Relaxed crystal structures

CsVO2(SO4) (Pbcm), relaxed in r2SCAN:
{"group": "Pbcm", "cell": {"a": 5.129, "b": 17.496, "c": 6.567}, "sites": [["Cs", "4d", 0.0369, 0.0892, 0.25], ["V", "4c", 0.5525, 0.25, 0], ["S", "4d", 0.4343, 0.9044, 0.25], ["O", "4c", 0.8607, 0.25, 0], ["O", "4d", 0.1533, 0.9128, 0.25], ["O", "4d", 0.4211, 0.475, 0.25], ["O", "4d", 0.4326, 0.2279, 0.25], ["O", "8e", 0.4827, 0.1424, 0.5646]]}

Cs3VO4 (Pnma), relaxed in r2SCAN:
{"group": "Pnma", "cell": {"a": 12.424, "b": 9.047, "c": 6.705}, "sites": [["Cs", "8d", 0.1465, -0.0089, 0.8094], ["Cs", "4c", 0.4269, 0.25, 0.8572], ["V", "4c", 0.1114, 0.25, 0.2259], ["O", "4c", 1.0041, 0.25, 0.0624], ["O", "4c", 0.2295, 0.25, 0.0918], ["O", "8d", 0.1061, 0.0941, 0.3713]]}

Cs3VS4 (Pnma), relaxed in r2SCAN:
{"group": "Pnma", "cell": {"a": 9.806, "b": 11.602, "c": 9.798}, "sites": [["Cs", "8d", 0.0438, 0.9598, 0.7915], ["Cs", "4c", 0.1509, 0.25, 0.5892], ["V", "4c", 0.2226, 0.25, 0.0177], ["S", "4c", 1.0185, 0.25, 0.9352], ["S", "4c", 0.2114, 0.25, 0.2368], ["S", "8d", 0.3275, 0.0969, 0.9527]]}

Cs6CaV2O8Te (P-3m1), relaxed in r2SCAN:
{"group": "P-3m1", "cell": {"a": 6.162, "c": 15.751}, "sites": [["Ca", "1a", 0, 0, 0], ["Te", "1b", 0, 0, 0.5], ["V", "2d", "1/3", "2/3", 0.1264], ["O", "2d", "1/3", "2/3", 0.2337], ["O", "6i", 0.1809, 0.3618, 0.0894], ["Cs", "2d", "2/3", "1/3", 0.0935], ["Cs", "2c", 0, 0, 0.2421], ["Cs", "2d", "1/3", "2/3", 0.4175]]}

Cs4Rb2MgV2O8Te (P-3m1), relaxed in r2SCAN:
{"group": "P-3m1", "cell": {"a": 5.846, "c": 16.034}, "sites": [["Mg", "1a", 0, 0, 0], ["Te", "1b", 0, 0, 0.5], ["V", "2d", "1/3", "2/3", 0.1151], ["O", "2d", "1/3", "2/3", 0.2208], ["O", "6i", 0.173, 0.346, 0.0788], ["Rb", "2d", "2/3", "1/3", 0.0843], ["Cs", "2c", 0, 0, 0.2341], ["Cs", "2d", "1/3", "2/3", 0.4052]]}

Cs6KCaV2SbO8 (P63/mmc), relaxed in r2SCAN:
{"group": "P6_3/mmc", "cell": {"a": 6.145, "c": 33.964}, "sites": [["Ca", "2a", 0, 0, 0], ["Sb", "2b", 0, 0, 0.25], ["K", "2d", "2/3", "1/3", 0.25], ["V", "4f", "1/3", "2/3", 0.0587], ["O", "4f", "1/3", "2/3", 0.1084], ["O", "12k", 0.1805, 0.361, 0.0416], ["Cs", "4f", "2/3", "1/3", 0.0434], ["Cs", "4e", 0, 0, 0.113], ["Cs", "4f", "1/3", "2/3", 0.193]]}

Cs2Rb4CaV2O8Te (P-3m1), relaxed in r2SCAN:
{"group": "P-3m1", "cell": {"a": 6.042, "c": 15.627}, "sites": [["Ca", "1a", 0, 0, 0], ["Te", "1b", 0, 0, 0.5], ["V", "2d", "1/3", "2/3", 0.1297], ["O", "2d", "1/3", "2/3", 0.2373], ["O", "6i", 0.1784, 0.3568, 0.0917], ["Rb", "2d", "2/3", "1/3", 0.0818], ["Rb", "2c", 0, 0, 0.237], ["Cs", "2d", "1/3", "2/3", 0.4197]]}

Cs5YV2O8Te (P63/mmc), relaxed in r2SCAN:
{"group": "P6_3/mmc", "cell": {"a": 6.158, "c": 30.316}, "sites": [["Y", "2a", 0, 0, 0], ["Te", "2b", 0, 0, 0.25], ["Cs", "2c", "1/3", "2/3", 0.25], ["V", "4f", "1/3", "2/3", 0.0597], ["O", "4f", "1/3", "2/3", 0.1141], ["O", "12k", 0.1783, 0.3566, 0.0414], ["Cs", "4f", "2/3", "1/3", 0.0613], ["Cs", "4e", 0, 0, 0.134]]}

Cs4Rb2MgV2PoO8 (P-3m1), relaxed in r2SCAN:
{"group": "P-3m1", "cell": {"a": 5.853, "c": 16.263}, "sites": [["Mg", "1a", 0, 0, 0], ["Po", "1b", 0, 0, 0.5], ["V", "2d", "1/3", "2/3", 0.1134], ["O", "2d", "1/3", "2/3", 0.2175], ["O", "6i", 0.1731, 0.3462, 0.0776], ["Rb", "2d", "2/3", "1/3", 0.0831], ["Cs", "2c", 0, 0, 0.2304], ["Cs", "2d", "1/3", "2/3", 0.3999]]}

Cs4Rb2MgV2PoO8 (I-4), relaxed in r2SCAN:
{"group": "I-4", "cell": {"a": 5.857, "c": 29.48}, "sites": [["Mg", "2a", 0, 0, 0], ["Po", "2d", 0, 0.5, 0.75], ["V", "4f", 0, 0.5, 0.0672], ["Rb", "4f", 0, 0.5, 0.9457], ["Cs", "4e", 0, 0, 0.1536], ["Cs", "4e", 0, 0, 0.3257], ["O", "8g", 0.096, 0.2719, 0.0338], ["O", "8g", 0.208, 0.6062, 0.1007]]}

Cs4Rb2MgV2PoO8 (P-3m1), relaxed in r2SCAN:
{"group": "P-3m1", "cell": {"a": 5.955, "c": 15.373}, "sites": [["Mg", "1a", 0, 0, 0], ["Po", "1b", 0, 0, 0.5], ["V", "2d", "1/3", "2/3", 0.116], ["O", "2d", "1/3", "2/3", 0.2267], ["O", "6i", 0.1749, 0.3498, 0.0796], ["Cs", "2d", "2/3", "1/3", 0.1069], ["Cs", "2c", 0, 0, 0.2384], ["Rb", "2d", "1/3", "2/3", 0.4087]]}
